Relaxed point defects in InNaP2S6 (R3)

Each is one defect in a periodic cell, named by the atoms that it adds and removes. Nearby atoms may have rearranged, and its site needn't be the most stable one. Unless it was free, the lattice is the bulk crystal's, which may come from another functional.

One interstitial S atom (In5Na5P10S31, charge -4), loosely relaxed in r2SCAN+rVV10:
51
Lattice="0 -7.2052 -6.5644 9.3598 -5.4039 0 -3.1199 -9.0065 6.5644" pbc="T T T"
P 3.076 -9.066 -5.509
S 7.244 -12.741 -4.954
S 3.948 -10.803 -4.997
S 1.117 -8.993 -4.948
S 1.897 -12.133 -2.468
S 5.545 -8.675 -2.115
S 8.25 -10.788 -1.854
S -1.064 -8.709 -1.906
S -1.143 -12.727 -1.815
S 1.848 -7.143 -1.836
S 5.195 -5.389 -1.806
S 2.104 -3.507 -1.786
S 8.273 -6.891 -1.732
S 5.3 -16.488 -1.634
S 5.169 -12.65 -1.644
S 2.482 -14.723 -1.375
P -0.127 -7.064 -1.297
P 6.286 -7.044 -1.338
P 6.36 -18.132 -1.155
P 3.267 -12.208 -1.006
S 3.363 -10.131 -0.565
In 0.517 -10.638 -0.421
In 3.013 -5.459 -0.284
In 5.901 -10.646 -0.189
Na -0.169 -3.491 -0.192
Na 0.19 -14.345 -0.068
Na 6.216 -3.602 0
In -3.041 -16.156 0.057
Na 6.383 -14.451 0.085
In 3.253 -16.285 0.243
P 6.189 -7.116 0.91
P -0.102 -7.026 0.947
P 6.366 -18.049 1.076
P 3.21 -12.751 1.273
S 0.967 -5.338 1.327
S 4.238 -7.022 1.439
S 7.325 -12.225 1.507
S 6.988 -8.872 1.499
S 4.386 -18.097 1.673
S 0.935 -16.444 1.684
S -2.094 -14.376 1.691
S -1.975 -11.071 1.663
S 0.683 -8.644 1.748
S 4.194 -14.486 1.811
S 1.293 -12.655 1.798
S 4.366 -11.374 2.185
Na 3.102 -9.059 2.986
S 1.897 -10.888 4.868
S -1.023 -9.166 4.87
S 5.343 -12.645 4.976
P -0.029 -10.843 5.39

One interstitial S atom (In5Na5P10S31, charge +1, atomic moments summing to 0.7 μB), relaxed in r2SCAN+rVV10:
51
Lattice="0 -7.2052 -6.5644 9.3598 -5.4039 0 -3.1199 -9.0065 6.5644" pbc="T T T"
In 0.122 -7.066 -6.331
P 3.118 -8.989 -5.43
S 7.233 -12.731 -4.986
S 4.028 -10.704 -4.844
S 1.175 -8.916 -4.809
S 8.632 -8.319 -2.467
S 7.854 -6.629 -1.906
S 5.131 -16.42 -1.804
S 2.267 -14.334 -1.764
S -1.181 -12.478 -1.784
S 5.06 -12.438 -1.727
S 2.038 -10.96 -1.73
S -0.837 -9.027 -1.704
S 5.334 -8.993 -1.706
S 4.868 -5.579 -1.67
S 8.245 -11.089 -1.613
S 1.915 -7.07 -1.588
S 2.264 -3.585 -1.606
P 6.252 -17.998 -1.2
P 3.116 -12.582 -1.171
P -0.024 -7.293 -1.056
P 5.921 -7.187 -1.114
Na 0.004 -14.402 -0.151
Na 6.216 -14.418 -0.173
In 3.092 -16.181 -0.093
In 0.029 -10.841 -0.024
Na 3.082 -9.023 0.021
In 6.224 -10.879 0.076
Na 0.019 -3.655 0.098
In 3.008 -5.418 0.212
P 6.267 -17.946 1.017
P 3.103 -12.628 1.06
P 6.176 -7.202 1.099
P -0.056 -7.292 1.171
S 4.286 -17.927 1.528
S 1.048 -16.34 1.64
S 4.012 -14.359 1.595
S 1.163 -12.566 1.638
S -2.06 -10.892 1.554
S 7.123 -8.903 1.64
S -2.153 -14.198 1.746
S 7.353 -12.61 1.718
S 4.143 -10.998 1.684
S 0.864 -8.995 1.751
S 4.276 -7.13 1.791
S 0.952 -5.62 1.78
S 1.851 -10.633 4.818
S 5.413 -12.594 4.925
S -1.225 -9.226 4.903
P -0.062 -10.806 5.468
Na 3.032 -12.598 6.379

One interstitial S atom (In5Na5P10S31, charge -1, atomic moments summing to 0.7 μB), loosely relaxed in r2SCAN+rVV10:
51
Lattice="0 -7.2052 -6.5644 9.3598 -5.4039 0 -3.1199 -9.0065 6.5644" pbc="T T T"
In 0.004 -7.344 -6.378
P 2.921 -9.188 -5.629
S 4.126 -10.67 -4.855
S 7.209 -12.704 -4.839
S 1.27 -8.581 -4.523
Na 0.176 -3.555 -2.487
S -1.17 -12.491 -1.673
S 2.066 -10.971 -1.651
S 5.136 -16.423 -1.639
S 2.423 -14.347 -1.604
S 5.133 -12.34 -1.608
S -0.791 -8.975 -1.597
S 8.029 -6.868 -1.648
S 8.186 -11.089 -1.495
S 5.432 -9.014 -1.536
S 4.923 -5.669 -1.494
S 1.925 -6.96 -1.409
P 6.236 -18.033 -1.129
P 3.201 -12.562 -1.083
P 6.138 -7.2 -0.983
P -0.013 -7.229 -0.896
Na 0.03 -14.481 -0.12
Na 6.217 -14.397 -0.13
In 0.029 -10.87 0.038
Na 3.115 -8.991 0.029
S 1.305 -3.5 0.054
In 3.076 -16.182 0.249
In 6.318 -10.753 0.297
In 2.961 -5.418 0.479
P 6.246 -18.034 1.073
P 3.173 -12.603 1.138
P 6.25 -7.227 1.242
P -0.075 -7.347 1.346
S 0.985 -16.442 1.592
S 1.215 -12.615 1.641
S -2.134 -10.95 1.643
S 4.325 -18.023 1.72
S -2.158 -14.297 1.708
S 4.105 -14.292 1.764
S 7.307 -12.703 1.806
S 4.14 -10.934 1.779
S 0.852 -9.112 1.772
S 7.299 -8.864 1.788
S 4.326 -7.238 1.898
S 0.909 -5.839 2.167
S -0.252 -12.453 4.401
S 2.081 -10.369 4.836
S 5.433 -12.617 4.944
S -1.184 -9.197 4.864
P 0.14 -10.705 5.289
Na 3.038 -12.575 6.347

One interstitial S atom (In5Na5P10S31, charge -3, atomic moments summing to 0.7 μB), loosely relaxed in r2SCAN+rVV10:
51
Lattice="0 -7.2052 -6.5644 9.3598 -5.4039 0 -3.1199 -9.0065 6.5644" pbc="T T T"
Na 6.248 -10.831 -6.539
P 3.089 -9.076 -5.506
S 3.951 -10.82 -4.988
S 1.13 -9.007 -4.96
S 7.284 -12.773 -4.918
S 1.729 -11.961 -2.361
S 5.574 -8.718 -2.077
S 8.243 -10.911 -1.866
S 1.894 -7.159 -1.861
S -1.158 -12.633 -1.768
S -0.943 -8.865 -1.836
S 5.225 -5.418 -1.8
S 2.165 -3.516 -1.805
S 5.13 -12.549 -1.67
S 8.303 -6.909 -1.728
S 5.242 -16.471 -1.642
S 2.462 -14.609 -1.428
P -0.066 -7.129 -1.302
P 6.32 -7.071 -1.318
P 6.326 -18.103 -1.142
P 3.217 -12.202 -1.007
S 3.289 -10.106 -0.561
In 0.527 -10.638 -0.349
In 3.049 -5.473 -0.291
Na -0.126 -3.572 -0.22
Na 0.151 -14.355 -0.075
In 5.861 -10.615 -0.132
Na 6.301 -14.427 0.05
In -3.027 -16.161 0.061
In 3.199 -16.261 0.165
P -0.089 -7.082 0.932
P 6.224 -7.137 0.929
P 6.346 -18.022 1.083
P 3.191 -12.708 1.256
S 4.268 -7.037 1.436
S 1.022 -5.438 1.361
S 7.345 -12.267 1.5
S 7.026 -8.901 1.504
S -1.974 -11.031 1.633
S 4.374 -18.031 1.671
S 0.961 -16.449 1.676
S -2.109 -14.351 1.688
S 1.241 -12.522 1.713
S 0.663 -8.762 1.691
S 4.096 -14.47 1.796
S 4.367 -11.353 2.168
Na 3.078 -9.031 2.97
S 1.941 -10.856 4.896
S -1.008 -9.17 4.863
S 5.37 -12.638 4.964
P -0.007 -10.838 5.394

Na in place of one In atom (In4Na6P10S30, charge -2), relaxed in r2SCAN+rVV10:
50
Lattice="0 -7.2052 -6.5644 9.3598 -5.4039 0 -3.1199 -9.0065 6.5644" pbc="T T T"
Na 0.035 -7.225 -6.437
P 3.175 -9.08 -5.428
S 4.203 -10.765 -4.891
S 7.165 -12.844 -4.78
S 1.313 -9.055 -4.762
S 5.19 -16.31 -1.657
S 2.218 -14.376 -1.655
S 5.018 -12.495 -1.686
S -1.156 -12.407 -1.66
S 1.998 -11.013 -1.688
S 8.25 -10.957 -1.685
S 5.311 -8.991 -1.67
S -0.862 -8.93 -1.662
S 8.104 -7.092 -1.725
S 1.917 -7.025 -1.682
S 5.104 -5.63 -1.67
S 2.319 -3.591 -1.634
P 6.24 -17.983 -1.112
P 3.079 -12.627 -1.109
P -0.015 -7.168 -1.127
P 6.23 -7.239 -1.12
Na 3.063 -9.016 -0.108
Na 0.008 -3.483 -0.06
In 3.142 -16.277 0.008
Na -0.096 -14.472 -0.04
Na 6.217 -14.357 -0.028
In 6.215 -10.782 0.01
In -0.039 -10.801 0.068
In 3.174 -5.383 0.096
P 6.291 -17.973 1.131
P 3.095 -12.618 1.116
P -0.005 -7.176 1.101
P 6.188 -7.223 1.124
S 4.327 -17.914 1.679
S 1.102 -16.405 1.659
S 3.999 -14.326 1.699
S 1.15 -12.543 1.686
S 7.416 -12.509 1.689
S 4.121 -10.957 1.655
S -2.099 -10.846 1.672
S 7.101 -8.973 1.673
S 0.914 -8.891 1.675
S 4.213 -7.24 1.655
S 1.014 -5.517 1.663
S -2.162 -14.196 1.791
S 5.459 -12.483 4.83
S -1.001 -9.263 4.849
S 2.025 -10.772 4.91
P 0.055 -10.819 5.463
Na 3.28 -12.709 6.497

Na in place of one In atom (In4Na6P10S30, charge -1, atomic moments summing to 0.7 μB), relaxed in r2SCAN+rVV10:
50
Lattice="0 -7.2052 -6.5644 9.3598 -5.4039 0 -3.1199 -9.0065 6.5644" pbc="T T T"
Na 0.02 -7.237 -6.437
P 3.208 -9.077 -5.428
S 4.199 -10.782 -4.883
S 7.13 -12.849 -4.773
S 1.342 -9.053 -4.76
S 5.198 -16.315 -1.673
S 2.215 -14.379 -1.652
S 5.021 -12.506 -1.688
S -1.146 -12.411 -1.665
S 2.003 -11.014 -1.697
S 8.25 -10.952 -1.697
S 5.298 -8.99 -1.681
S -0.87 -8.925 -1.674
S 8.079 -7.091 -1.728
S 1.911 -7.026 -1.698
S 5.102 -5.615 -1.671
S 2.312 -3.584 -1.64
P 6.258 -17.969 -1.111
P 3.081 -12.627 -1.109
P -0.019 -7.165 -1.129
P 6.202 -7.242 -1.121
Na 3.049 -9.018 -0.112
Na -0.005 -3.492 -0.06
In 3.158 -16.246 0.008
Na -0.083 -14.452 -0.018
Na 6.226 -14.36 -0.017
In 6.213 -10.797 -0.001
In -0.019 -10.791 0.061
In 3.147 -5.404 0.083
P 6.287 -17.974 1.132
P 3.092 -12.617 1.119
P -0.012 -7.174 1.1
P 6.16 -7.239 1.124
S 4.329 -17.91 1.685
S 1.115 -16.405 1.671
S 4.002 -14.325 1.706
S 1.15 -12.528 1.698
S 7.413 -12.501 1.698
S 4.129 -10.958 1.655
S -2.089 -10.865 1.684
S 7.093 -8.969 1.676
S 0.907 -8.889 1.681
S 4.193 -7.238 1.666
S 1.009 -5.514 1.666
S -2.171 -14.208 1.796
S 5.486 -12.478 4.818
S 2.031 -10.77 4.906
S -0.97 -9.257 4.856
P 0.071 -10.833 5.468
Na 3.298 -12.706 6.49

Na in place of one P atom (In5Na6P9S30, charge +2), loosely relaxed in r2SCAN+rVV10:
50
Lattice="0 -7.2052 -6.5644 9.3598 -5.4039 0 -3.1199 -9.0065 6.5644" pbc="T T T"
P 3.08 -8.976 -5.569
S 1.083 -9.123 -5.171
S 7.295 -12.671 -5.069
S 4.095 -10.602 -4.853
Na 1.016 -7.427 -3.178
S 4.98 -6.009 -1.959
S 8.098 -6.954 -1.866
S 5.075 -16.307 -1.7
S 2.314 -14.237 -1.713
S -1.245 -12.313 -1.737
S 2.417 -3.612 -1.664
S 2.012 -10.879 -1.633
S -1.008 -8.827 -1.581
S 5.69 -9.306 -1.535
S 3.096 -6.736 -1.533
S 5.089 -12.369 -1.423
P 6.179 -17.917 -1.162
P 6.293 -7.429 -1.127
P 3.097 -12.495 -1.035
S -0.374 -6.969 -0.936
Na -0.187 -3.742 -0.565
Na -0.041 -14.337 -0.268
In 3.075 -16.146 0.027
In -0.081 -10.731 0.04
Na 3.169 -8.969 0.03
Na 6.122 -14.424 0.073
In 2.946 -5.259 0.492
In 5.984 -10.817 0.602
P 6.153 -17.979 1.067
P 6.279 -7.18 1.112
P 2.943 -12.578 1.187
P -0.178 -7.156 1.151
S -2.222 -14.314 1.538
S 4.206 -17.98 1.62
S 0.875 -16.295 1.61
S 0.984 -12.527 1.669
S -2.164 -10.975 1.727
S 0.848 -8.794 1.681
S 0.718 -5.387 1.651
S 3.875 -14.283 1.766
S 7.256 -8.835 1.766
S 4.382 -7.094 1.812
S 7.296 -12.589 1.909
S 3.859 -10.895 1.923
S -1.135 -9.192 4.747
S 5.366 -12.479 4.79
S 1.926 -10.524 4.796
P -0.004 -10.776 5.345
Na 2.994 -12.615 6.25
In 6.233 -14.356 6.409

Na in place of one P atom (In5Na6P9S30, charge +4), loosely relaxed in r2SCAN+rVV10:
50
Lattice="0 -7.2052 -6.5644 9.3598 -5.4039 0 -3.1199 -9.0065 6.5644" pbc="T T T"
P 3.115 -8.96 -5.418
S 7.263 -12.685 -5.038
S 1.139 -8.966 -4.884
S 4.107 -10.619 -4.75
Na 0.022 -7.105 -3.021
S 4.942 -5.925 -1.986
S -1.343 -12.104 -1.901
S 5.764 -9.175 -1.904
S 8.168 -6.827 -1.846
S 4.888 -16.384 -1.721
S 2.32 -14.362 -1.633
S 7.46 -10.316 -1.575
S -1.074 -10.069 -1.603
S 3.097 -6.815 -1.617
S 2.345 -3.638 -1.554
S 1.946 -11.044 -1.484
S 5.058 -12.39 -1.449
P 6.06 -17.897 -1.167
P 6.352 -7.271 -1.197
P 3.105 -12.622 -0.971
Na -0.007 -14.321 -0.244
Na -0.074 -3.43 -0.223
Na 6.153 -14.558 -0.122
Na 3.375 -9.1 -0.139
In -3.048 -16.159 -0.014
In 3.046 -16.205 0.161
In 3.092 -5.261 0.42
In 6.164 -10.978 0.519
In 0.125 -10.847 0.485
P 6.197 -17.993 1.078
P 6.255 -7.195 1.071
P 3.098 -12.678 1.259
S -2.135 -14.295 1.567
P 0.038 -7.218 1.631
S 4.271 -18.032 1.668
S 0.94 -16.268 1.685
S 7.172 -8.863 1.746
S 4.357 -7.124 1.747
S 0.793 -5.405 1.734
S 4.073 -14.36 1.796
S 7.459 -12.851 1.847
S -2.149 -10.983 1.786
S 1.207 -8.785 1.789
S 1.153 -12.689 1.877
S 4.035 -10.962 1.892
S 5.535 -12.527 4.76
S -1.12 -9.241 4.839
S 1.908 -10.597 4.888
P -0.005 -10.822 5.478
Na 3.09 -12.623 6.277

Na in place of one P atom (In5Na6P9S30, charge -2), loosely relaxed in r2SCAN+rVV10:
50
Lattice="0 -7.2052 -6.5644 9.3598 -5.4039 0 -3.1199 -9.0065 6.5644" pbc="T T T"
In 9.309 -12.627 -6.428
P 3.125 -9.034 -5.474
S 7.238 -12.736 -4.854
S 4.027 -10.746 -4.931
S 1.182 -8.965 -4.895
S 5.02 -12.477 -1.803
S 1.949 -11.087 -1.816
S 2.327 -3.498 -1.783
S 5.104 -16.471 -1.68
S 5.461 -8.94 -1.724
S 8.192 -6.989 -1.695
S 5.155 -5.575 -1.684
S 2.267 -14.429 -1.637
S -1.204 -12.483 -1.607
S 8.352 -11.122 -1.51
S -0.785 -8.86 -1.489
S 1.806 -7.087 -1.534
P 3.114 -12.606 -1.21
P 6.213 -18.059 -1.085
P 6.246 -7.185 -1.119
Na 3.16 -9.039 -0.266
Na 6.226 -14.43 -0.208
P 0.012 -7.206 -0.16
Na 0.003 -3.578 -0.227
In 6.398 -10.867 -0.006
In 3.01 -5.535 -0.018
In 3.124 -16.222 0.115
Na -0.01 -14.38 0.112
In 0.023 -10.625 0.055
P 3.135 -12.571 1.024
P 6.223 -18.016 1.149
P 6.249 -7.219 1.117
S 7.548 -12.651 1.291
S 0.992 -8.74 1.314
S 0.897 -5.586 1.279
S 4.055 -14.292 1.635
S 4.185 -10.932 1.558
S 4.265 -17.976 1.706
S 1.024 -16.385 1.712
S 1.211 -12.479 1.653
S -2.142 -10.956 1.695
S 7.217 -8.891 1.677
S 4.314 -7.191 1.664
S -2.254 -14.336 1.76
Na 0.004 -7.166 3.274
S 5.387 -12.611 4.906
S 1.96 -10.601 4.872
S -1.108 -9.152 4.958
P 0.018 -10.795 5.422
Na 3.079 -12.619 6.478

Na in place of one P atom (In5Na6P9S30, charge -4), loosely relaxed in r2SCAN+rVV10:
50
Lattice="0 -7.2052 -6.5644 9.3598 -5.4039 0 -3.1199 -9.0065 6.5644" pbc="T T T"
In -0.002 -7.205 -6.537
P 3.149 -8.952 -5.509
S 1.19 -8.876 -4.961
S 7.286 -12.747 -4.907
S 4.141 -10.557 -4.894
S 2.249 -14.41 -1.759
S 4.984 -12.446 -1.832
S 1.896 -7.031 -1.755
S 2.368 -3.501 -1.803
S 5.085 -16.461 -1.742
S -1.229 -12.432 -1.688
S 1.91 -11.063 -1.727
S 8.204 -11.113 -1.713
S -0.734 -9.01 -1.655
S 5.449 -8.99 -1.663
S 8.163 -7.023 -1.721
S 5.103 -5.613 -1.613
P 6.217 -18.043 -1.162
P 3.081 -12.608 -1.228
P 6.222 -7.228 -1.111
P 0.007 -7.218 -0.699
Na 6.266 -14.404 -0.284
Na 0.026 -3.671 -0.281
Na 3.09 -9.018 -0.217
Na -0.045 -14.334 -0.125
In 3.07 -16.196 0.036
In 2.908 -5.62 0.09
In 6.452 -11.048 0.159
In 0.103 -10.45 0.287
P 3.097 -12.635 1.001
P 6.208 -17.992 1.07
P 6.295 -7.248 1.113
S 4.088 -10.982 1.541
S 4.253 -17.978 1.634
S 0.966 -16.232 1.604
S 4.035 -14.369 1.565
S 7.097 -12.783 1.641
S 1.176 -12.662 1.619
S -2.2 -10.917 1.645
S 1.176 -5.11 1.603
S -2.228 -14.296 1.664
S 7.299 -8.904 1.655
S 4.371 -7.237 1.695
S 1.284 -9.061 1.775
Na 0.001 -7.061 2.861
S -1.093 -9.156 4.824
S 5.339 -12.599 4.885
S 1.981 -10.635 4.867
P 0.025 -10.781 5.384
Na 3.07 -12.633 6.474

Na in place of one P atom (In5Na6P9S30, charge +3, atomic moments summing to 0.6 μB), loosely relaxed in r2SCAN+rVV10:
50
Lattice="0 -7.2052 -6.5644 9.3598 -5.4039 0 -3.1199 -9.0065 6.5644" pbc="T T T"
P 3.07 -8.965 -5.533
S 1.081 -9.067 -5.089
S 7.296 -12.653 -5.029
S 4.088 -10.592 -4.816
Na 1.198 -7.143 -3.255
S 8.108 -6.934 -1.862
S 4.999 -5.983 -1.944
S -1.218 -12.303 -1.751
S 5.107 -16.286 -1.738
S 2.31 -14.24 -1.734
S -1.025 -8.948 -1.658
S 1.969 -10.884 -1.582
S 5.699 -9.285 -1.563
S 2.394 -3.62 -1.639
S 3.149 -6.746 -1.48
S 5.064 -12.344 -1.438
P 6.198 -17.908 -1.197
P 6.306 -7.415 -1.119
P 3.081 -12.507 -1.025
S -0.466 -7.132 -1.049
Na -0.176 -3.671 -0.505
Na -0.021 -14.367 -0.308
In 3.05 -16.138 0.011
Na 3.179 -8.977 0.046
Na 6.077 -14.41 0.085
In -0.078 -10.887 0.167
In 2.98 -5.257 0.531
In 5.94 -10.76 0.584
P 6.141 -17.947 1.033
P -0.183 -7.206 1.12
P 6.283 -7.16 1.125
P 2.957 -12.61 1.202
S -2.205 -14.265 1.467
S 4.2 -17.958 1.585
S 0.886 -16.289 1.628
S 0.838 -8.838 1.643
S 0.691 -5.431 1.582
S 1.007 -12.616 1.741
S -2.188 -10.948 1.733
S 3.892 -14.311 1.767
S 7.287 -12.585 1.84
S 7.246 -8.832 1.77
S 3.842 -10.907 1.937
S 4.395 -7.088 1.85
S 5.379 -12.457 4.751
S 1.906 -10.542 4.81
S -1.159 -9.208 4.768
P -0.027 -10.788 5.375
Na 3.001 -12.627 6.251
In 6.208 -14.352 6.424

Na in place of one P atom (In5Na6P9S30, charge +1, atomic moments summing to 0.6 μB), loosely relaxed in r2SCAN+rVV10:
50
Lattice="0 -7.2052 -6.5644 9.3598 -5.4039 0 -3.1199 -9.0065 6.5644" pbc="T T T"
P 3.058 -8.963 -5.528
S 7.249 -12.572 -5.08
S 1.063 -9.078 -5.104
S 4.062 -10.596 -4.822
Na 0.983 -7.283 -3.163
S 8.096 -6.922 -1.853
S 4.955 -5.902 -1.936
S 5.051 -16.302 -1.729
S 2.225 -14.284 -1.733
S -1.265 -12.3 -1.737
S 1.974 -10.912 -1.666
S 5.02 -12.412 -1.597
S 5.649 -9.2 -1.609
S -0.962 -8.849 -1.56
S 2.329 -3.608 -1.609
S 3.093 -6.708 -1.525
P 6.159 -17.904 -1.181
P 3.08 -12.537 -1.116
P 6.265 -7.377 -1.141
S -0.338 -7.014 -0.848
Na -0.269 -3.729 -0.443
Na -0.072 -14.329 -0.265
In 3.046 -16.141 -0.02
Na 6.135 -14.381 0.016
Na 3.278 -9.021 -0.04
In -0.042 -10.736 0.063
In 6.218 -10.936 0.498
In 2.917 -5.286 0.537
P 6.146 -17.951 1.048
P 2.986 -12.589 1.12
P 6.279 -7.125 1.107
P -0.133 -7.26 1.255
S -2.217 -14.278 1.523
S 4.205 -17.951 1.607
S 0.872 -16.285 1.619
S 1.025 -12.555 1.648
S 3.89 -14.32 1.694
S -2.174 -10.946 1.702
S 1.008 -8.861 1.664
S 0.72 -5.45 1.729
S 3.962 -10.959 1.828
S 7.274 -8.71 1.807
S 4.373 -7.081 1.804
S 7.413 -12.807 2.081
S 5.338 -12.468 4.795
S 1.881 -10.577 4.803
S -1.153 -9.2 4.784
P -0.045 -10.791 5.387
Na 2.964 -12.601 6.265
In 6.191 -14.343 6.43

Na in place of one P atom (In5Na6P9S30, charge -1, atomic moments summing to 0.7 μB), loosely relaxed in r2SCAN+rVV10:
50
Lattice="0 -7.2052 -6.5644 9.3598 -5.4039 0 -3.1199 -9.0065 6.5644" pbc="T T T"
In -0.032 -7.219 -6.425
P 3.118 -9.051 -5.472
S 7.24 -12.757 -4.866
S 4.027 -10.765 -4.921
S 1.175 -8.983 -4.889
S 5.023 -12.458 -1.801
S 1.95 -11.069 -1.807
S 2.315 -3.511 -1.778
S 5.1 -16.465 -1.692
S 5.459 -8.941 -1.738
S 8.187 -6.976 -1.698
S 5.146 -5.569 -1.7
S 2.28 -14.416 -1.635
S -1.198 -12.473 -1.615
S 8.36 -11.164 -1.503
S -0.748 -8.833 -1.461
S 1.756 -7.069 -1.507
P 3.112 -12.595 -1.196
P 6.214 -18.046 -1.085
P 6.244 -7.178 -1.131
Na 3.172 -9.049 -0.26
Na 6.197 -14.437 -0.207
Na -0.007 -3.557 -0.23
P 0.005 -7.199 -0.128
In 6.347 -10.831 -0.022
In 3.069 -5.494 -0.017
In 3.126 -16.233 0.119
Na -0.005 -14.393 0.125
In 0.014 -10.689 0.066
P 3.141 -12.568 1.038
P 6.225 -18.021 1.149
P 6.237 -7.226 1.105
S 0.893 -5.607 1.234
S 7.569 -12.642 1.258
S 0.963 -8.724 1.273
S 4.05 -14.291 1.642
S 4.197 -10.928 1.572
S 4.295 -7.202 1.646
S 4.274 -17.972 1.72
S 1.026 -16.41 1.715
S 1.217 -12.473 1.673
S -2.136 -10.948 1.684
S 7.203 -8.908 1.663
S -2.246 -14.333 1.769
Na 0.011 -7.161 3.287
S 5.413 -12.609 4.907
S 1.954 -10.603 4.873
S -1.107 -9.162 4.944
P 0.014 -10.802 5.426
Na 3.101 -12.611 6.48

Na in place of one P atom (In5Na6P9S30, charge -3, atomic moments summing to 0.6 μB), loosely relaxed in r2SCAN+rVV10:
50
Lattice="0 -7.2052 -6.5644 9.3598 -5.4039 0 -3.1199 -9.0065 6.5644" pbc="T T T"
In 9.312 -12.629 -6.471
P 3.138 -9.012 -5.514
S 4.065 -10.697 -4.957
S 7.241 -12.723 -4.888
S 1.193 -8.944 -4.941
S 5.005 -12.467 -1.846
S 1.928 -11.095 -1.825
S 2.348 -3.495 -1.819
S 5.105 -16.472 -1.718
S 2.258 -14.433 -1.689
S 5.461 -8.951 -1.718
S 8.187 -6.997 -1.723
S 5.144 -5.583 -1.679
S -1.203 -12.471 -1.629
S 8.285 -11.101 -1.603
S -0.773 -8.929 -1.57
S 1.854 -7.049 -1.625
P 3.104 -12.609 -1.249
P 6.222 -18.057 -1.123
P 6.238 -7.192 -1.135
Na 6.246 -14.409 -0.273
Na 3.123 -9.035 -0.303
P -0.004 -7.201 -0.31
Na 0.011 -3.613 -0.286
Na -0.026 -14.367 0.044
In 6.42 -10.916 0.031
In 2.961 -5.564 0.021
In 3.115 -16.21 0.069
In 0.052 -10.561 0.114
P 3.125 -12.588 0.987
P 6.21 -18.008 1.111
P 6.262 -7.221 1.099
S 7.408 -12.686 1.369
S 1.095 -8.844 1.438
S 0.953 -5.438 1.363
S 4.144 -10.937 1.523
S 4.059 -14.31 1.584
S 1.206 -12.545 1.625
S 7.249 -8.882 1.649
S 4.249 -17.981 1.66
S 1.017 -16.346 1.664
S -2.26 -14.326 1.718
S -2.175 -10.944 1.668
S 4.332 -7.212 1.658
Na -0.012 -7.136 3.174
S 1.965 -10.597 4.837
S 5.382 -12.609 4.878
S -1.107 -9.144 4.906
P 0.02 -10.788 5.38
Na 3.078 -12.616 6.433

Na in place of one S atom (In5Na6P10S29, charge +1), loosely relaxed in r2SCAN+rVV10:
50
Lattice="0 -7.2052 -6.5644 9.3598 -5.4039 0 -3.1199 -9.0065 6.5644" pbc="T T T"
P 3.137 -9.063 -5.518
S 7.29 -12.818 -4.897
S 4.036 -10.767 -4.882
S 1.218 -8.981 -4.867
S -1.324 -12.461 -1.67
S 5.015 -12.519 -1.668
S 1.948 -11.132 -1.685
S 8.251 -11.015 -1.75
S -0.863 -8.991 -1.71
S 5.386 -8.979 -1.718
S 1.913 -7.07 -1.737
S 8.179 -7.103 -1.708
S 5.147 -5.604 -1.712
S 2.274 -3.565 -1.673
S 4.896 -16.482 -1.472
S 2.239 -14.488 -1.396
P -0.019 -7.22 -1.164
P 6.24 -7.221 -1.143
P 6.13 -18.079 -1.017
P 3.105 -12.665 -1.046
Na 3.085 -9.013 -0.205
Na 6.253 -14.424 -0.074
Na 0.015 -3.63 -0.069
Na -0.086 -14.403 0.034
In -0.078 -10.854 0.012
In 6.301 -10.788 -0.03
In 3.109 -5.394 -0.026
Na 6.23 -3.634 0.019
In 0.038 -0.105 0.041
In 3.253 -16.079 0.58
P -0.03 -7.191 1.07
P 6.229 -7.243 1.09
P 6.224 -18.077 1.214
P 3.125 -12.544 1.183
S 4.175 -10.868 1.627
S 0.855 -8.962 1.584
S 4.273 -7.152 1.637
S 1.006 -16.387 1.716
S 7.397 -12.535 1.661
S -2.114 -10.99 1.715
S 7.129 -8.965 1.681
S 1.051 -5.603 1.679
S -2.234 -14.389 1.756
S 1.201 -12.464 1.816
S 4.294 -18.038 1.869
S 4.161 -14.152 1.899
Na 2.498 -9.79 3.617
S 5.32 -12.606 4.931
S -1.081 -9.199 4.924
P 0.134 -10.804 5.392

Na in place of one S atom (In5Na6P10S29, charge +3), loosely relaxed in r2SCAN+rVV10:
50
Lattice="0 -7.2052 -6.5644 9.3598 -5.4039 0 -3.1199 -9.0065 6.5644" pbc="T T T"
In 9.095 -12.567 -6.182
P 3.063 -9.076 -5.509
S 3.986 -10.772 -5.002
S 1.135 -8.988 -4.869
S 7.065 -12.763 -4.701
S 2.215 -3.663 -1.866
S 8.294 -11.006 -1.758
S 1.938 -7.113 -1.77
S -1.264 -12.48 -1.687
S 5.045 -12.545 -1.689
S 1.988 -11.169 -1.724
S -0.848 -9 -1.735
S 5.443 -8.932 -1.72
S 5.147 -5.574 -1.641
S 8.214 -6.999 -1.516
S 4.988 -16.512 -1.44
S 2.275 -14.523 -1.348
P -0.005 -7.239 -1.182
P 6.212 -18.107 -0.998
P 3.143 -12.683 -1.041
P 6.238 -7.192 -1.049
Na 3.096 -9.094 -0.246
In 6.302 -10.818 -0.065
Na -0.104 -14.392 -0.024
Na 6.298 -14.411 -0.043
In -0.015 -10.866 -0.029
In 3.083 -5.568 -0.008
Na -0.084 -3.687 0.02
In 3.358 -16.074 0.581
P -0.014 -7.211 1.052
P 6.272 -18.071 1.235
P 3.146 -12.575 1.191
P 6.182 -7.27 1.184
S 0.957 -16.411 1.554
S 4.238 -10.918 1.615
S 0.844 -8.981 1.594
S 7.422 -12.506 1.653
S -2.059 -10.998 1.707
S 4.208 -7.196 1.666
S 1.078 -5.616 1.663
S -2.171 -14.386 1.813
S 1.215 -12.479 1.78
S 7.089 -8.972 1.759
S 4.337 -18.05 1.889
S 4.174 -14.176 1.948
Na 2.998 -9.129 3.254
S -1.025 -9.222 4.627
S 5.435 -12.683 4.994
P -0.565 -10.898 5.433
Na 3.112 -12.564 6.534
